Relaxed structures: C2/m HgCdO2(100) on P63mc AlN(10-10)

3 cells of HgCdO2(100) on 4 of AlN(10-10), with [001] along [1-210]; the film is strained by −4.1% and −4.3% in the plane and +5.5% along its normal. The learned potential PET-MAD placed the film on the substrate, for up to three pairs of terminations. DFT then relaxed up to 6 Å on each side of the interface, with the rest of the substrate held and the rest of the film rigid, and the same atoms of each slab alone.

The interface (56 Al, 24 Cd, 24 Hg, 56 N and 48 O atoms), relaxed in r2SCAN+rVV10:
208
Lattice="6.2031 0 0 0 9.9436 0 0 0 56" pbc="T T F"
N 3.1 3.088 7.178
N 6.202 3.088 7.178
N 3.1 8.06 7.178
N 6.202 8.06 7.178
Al 3.099 4.838 7.374
Al 6.2 4.838 7.374
Al 3.099 9.81 7.374
Al 6.2 9.81 7.374
Al 1.55 2.504 7.944
Al 4.652 2.504 7.944
Al 1.55 7.476 7.944
Al 4.652 7.476 7.944
N 1.548 0.605 8.007
N 4.65 0.605 8.007
N 1.548 5.576 8.007
N 4.65 5.576 8.007
N 1.55 3.065 9.818
N 4.651 3.065 9.818
N 1.55 8.037 9.818
N 4.651 8.037 9.818
Al 1.55 4.949 9.854
Al 4.651 4.949 9.854
Al 1.55 9.921 9.854
Al 4.651 9.921 9.854
N 3.1 0.586 10.704
N 6.202 0.586 10.704
Al 3.101 2.49 10.7
Al 6.202 2.49 10.7
N 3.1 5.558 10.704
N 6.202 5.558 10.704
Al 3.101 7.461 10.7
Al 6.202 7.461 10.7
N 0 3.066 12.498
N 3.102 3.066 12.498
Al 0 4.963 12.498
Al 3.102 4.963 12.498
N 0 8.038 12.498
N 3.102 8.038 12.498
Al 0 9.935 12.498
Al 3.102 9.935 12.498
N 1.551 0.58 13.394
N 4.652 0.58 13.394
Al 1.551 2.478 13.394
Al 4.652 2.478 13.394
N 1.551 5.552 13.394
N 4.652 5.552 13.394
Al 1.551 7.449 13.394
Al 4.652 7.449 13.394
N 1.551 3.066 15.184
N 4.652 3.066 15.184
Al 1.551 4.963 15.184
Al 4.652 4.963 15.184
N 1.551 8.038 15.184
N 4.652 8.038 15.184
Al 1.551 9.935 15.184
Al 4.652 9.935 15.184
N 0 0.58 16.08
N 3.102 0.58 16.08
Al 0 2.478 16.08
Al 3.102 2.478 16.08
N 0 5.552 16.08
N 3.102 5.552 16.08
Al 0 7.449 16.08
Al 3.102 7.449 16.08
N 0 3.066 17.87
N 3.102 3.066 17.87
Al 0 4.963 17.87
Al 3.102 4.963 17.87
N 0 8.038 17.87
N 3.102 8.038 17.87
Al 0 9.935 17.87
Al 3.102 9.935 17.87
N 1.551 0.58 18.766
N 4.652 0.58 18.766
Al 1.551 2.478 18.766
Al 4.652 2.478 18.766
N 1.551 5.552 18.766
N 4.652 5.552 18.766
Al 1.551 7.449 18.766
Al 4.652 7.449 18.766
Al 1.554 0.001 20.572
N 1.548 3.073 20.557
N 4.649 3.06 20.57
Al 1.549 4.977 20.574
Al 4.651 4.963 20.555
N 1.551 8.044 20.558
N 4.651 8.039 20.56
Al 4.663 9.939 20.562
N 3.117 0.592 21.444
Al 0.012 2.475 21.437
Al 3.082 2.482 21.442
N 3.117 5.54 21.441
N 6.185 5.546 21.438
Al 0.009 7.435 21.433
Al 3.089 7.427 21.434
N 0.002 0.586 21.472
N 3.11 8.064 23.243
N 6.183 8.073 23.238
Al 0.019 0.006 23.316
N 0.007 3.074 23.262
N 3.069 3.082 23.289
Al 0.003 4.985 23.295
Al 3.088 4.991 23.308
Al 3.129 9.94 23.253
Al 4.648 7.311 23.841
Al 4.641 2.373 23.857
N 1.542 5.665 23.92
N 1.603 0.556 24.075
Al 1.528 2.385 24.141
N 4.652 5.556 24.149
Al 1.535 7.453 24.112
N 4.655 0.606 24.179
O 1.505 8.179 25.791
O 1.428 2.47 25.942
Cd 2.648 0.315 26.264
O 1.694 5.3 26.425
Hg 5.886 8.522 26.589
Hg 5.829 2.065 26.73
Cd 2.888 3.678 27.1
Hg 6.07 5.291 27.11
Cd 2.906 6.927 27.058
O 4.078 8.76 27.387
O 4.005 1.82 27.483
O 4.233 5.298 27.878
O 1.794 0.281 28.637
O 1.876 3.579 29.12
O 1.893 6.982 29.088
Hg 0.043 0.293 29.601
Cd 3.134 1.876 29.767
Cd 3.148 8.674 29.765
Hg 0.065 3.57 29.919
Cd 3.191 5.287 29.918
Hg 0.082 6.996 29.898
O 4.507 0.304 30.597
O 4.447 3.545 30.692
O 4.468 7.019 30.688
O 2.204 1.857 31.94
O 2.204 5.171 31.94
O 2.204 8.486 31.94
Cd 3.55 0.329 32.807
Hg 0.45 1.991 32.806
Cd 3.55 3.643 32.807
Hg 0.45 5.305 32.806
Cd 3.55 6.958 32.807
Hg 0.45 8.62 32.806
O 4.9 2.119 33.672
O 4.9 5.433 33.672
O 4.9 8.748 33.672
O 2.925 0.2 35.015
O 2.925 3.514 35.015
O 2.925 6.829 35.015
Hg 1.171 0.334 35.88
Cd 4.271 1.986 35.881
Hg 1.171 3.648 35.88
Cd 4.271 5.301 35.881
Hg 1.171 6.963 35.88
Cd 4.271 8.615 35.881
O 5.621 0.461 36.746
O 5.621 3.776 36.746
O 5.621 7.09 36.746
O 3.646 1.857 38.09
O 3.646 5.171 38.09
O 3.646 8.486 38.09
Cd 4.992 0.329 38.956
Hg 1.893 1.991 38.955
Cd 4.992 3.643 38.956
Hg 1.893 5.305 38.955
Cd 4.992 6.958 38.956
Hg 1.893 8.62 38.955
O 0.139 2.119 39.821
O 0.139 5.433 39.821
O 0.139 8.748 39.821
O 4.368 0.2 41.164
O 4.368 3.514 41.164
O 4.368 6.829 41.164
Hg 2.614 0.334 42.03
Cd 5.713 1.986 42.031
Hg 2.614 3.648 42.03
Cd 5.713 5.301 42.031
Hg 2.614 6.963 42.03
Cd 5.713 8.615 42.031
O 0.861 0.461 42.896
O 0.861 3.776 42.896
O 0.861 7.09 42.896
O 4.865 2.027 44.19
O 4.865 5.341 44.19
O 4.865 8.656 44.19
Hg 3.075 2.029 45.005
Hg 3.075 5.343 45.005
Hg 3.075 8.658 45.005
Cd 6.161 0.373 45.059
Cd 6.161 3.688 45.059
Cd 6.161 7.002 45.059
O 1.295 2.035 45.833
O 1.295 5.35 45.833
O 1.295 8.665 45.833
O 5.412 0.375 47.317
O 5.412 3.69 47.317
O 5.412 7.004 47.317
Cd 0.611 2.033 48.007
Cd 0.611 5.347 48.007
Cd 0.611 8.662 48.007
Hg 3.588 0.373 48.086
Hg 3.588 3.688 48.086
Hg 3.588 7.002 48.086
O 1.786 0.377 48.852
O 1.786 3.692 48.852
O 1.786 7.007 48.852

The strained slab of C2/m HgCdO2(100) alone (24 Cd, 24 Hg and 48 O atoms), relaxed in r2SCAN+rVV10:
96
Lattice="6.2031 0 0 0 9.9436 0 0 0 36" pbc="T T F"
O 1.437 1.94 6.561
O 1.437 5.255 6.561
O 1.437 8.569 6.561
Hg 5.842 1.94 7.346
Hg 5.842 5.255 7.346
Hg 5.842 8.569 7.346
Cd 2.606 0.283 7.413
Cd 2.606 3.597 7.413
Cd 2.606 6.912 7.413
O 4.007 1.94 8.109
O 4.007 5.254 8.109
O 4.007 8.569 8.109
O 1.909 0.279 9.586
O 1.909 3.594 9.586
O 1.909 6.908 9.586
Hg 0.125 0.284 10.42
Cd 3.24 1.94 10.365
Hg 0.125 3.598 10.42
Cd 3.24 5.255 10.365
Hg 0.125 6.913 10.42
Cd 3.24 8.569 10.365
O 4.531 0.284 11.241
O 4.531 3.599 11.241
O 4.531 6.914 11.241
O 2.324 1.846 12.525
O 2.324 5.161 12.525
O 2.324 8.475 12.525
Cd 3.67 0.318 13.392
Hg 0.57 1.98 13.39
Cd 3.67 3.633 13.392
Hg 0.57 5.295 13.39
Cd 3.67 6.947 13.392
Hg 0.57 8.609 13.39
O 5.02 2.108 14.257
O 5.02 5.422 14.257
O 5.02 8.737 14.257
O 3.045 0.189 15.6
O 3.045 3.503 15.6
O 3.045 6.818 15.6
Hg 1.292 0.323 16.465
Cd 4.391 1.976 16.466
Hg 1.292 3.637 16.465
Cd 4.391 5.29 16.466
Hg 1.292 6.952 16.465
Cd 4.391 8.604 16.466
O 5.741 0.451 17.331
O 5.741 3.765 17.331
O 5.741 7.08 17.331
O 3.766 1.846 18.674
O 3.766 5.161 18.674
O 3.766 8.475 18.674
Cd 5.112 0.318 19.541
Hg 2.013 1.98 19.54
Cd 5.112 3.633 19.541
Hg 2.013 5.295 19.54
Cd 5.112 6.947 19.541
Hg 2.013 8.609 19.54
O 0.259 2.108 20.406
O 0.259 5.422 20.406
O 0.259 8.737 20.406
O 4.488 0.189 21.749
O 4.488 3.503 21.749
O 4.488 6.818 21.749
Hg 2.734 0.323 22.614
Cd 5.833 1.976 22.616
Hg 2.734 3.637 22.614
Cd 5.833 5.29 22.616
Hg 2.734 6.952 22.614
Cd 5.833 8.604 22.616
O 0.981 0.451 23.481
O 0.981 3.765 23.481
O 0.981 7.08 23.481
O 4.985 2.016 24.775
O 4.985 5.331 24.775
O 4.985 8.645 24.775
Cd 0.078 0.362 25.644
Hg 3.195 2.018 25.59
Cd 0.078 3.677 25.644
Hg 3.195 5.332 25.59
Cd 0.078 6.991 25.644
Hg 3.195 8.647 25.59
O 1.415 2.025 26.417
O 1.415 5.339 26.417
O 1.415 8.654 26.417
O 5.532 0.364 27.902
O 5.532 3.679 27.902
O 5.532 6.994 27.902
Cd 0.731 2.022 28.591
Cd 0.731 5.337 28.591
Cd 0.731 8.651 28.591
Hg 3.708 0.362 28.671
Hg 3.708 3.677 28.671
Hg 3.708 6.991 28.671
O 1.906 0.367 29.437
O 1.906 3.681 29.437
O 1.906 6.996 29.437
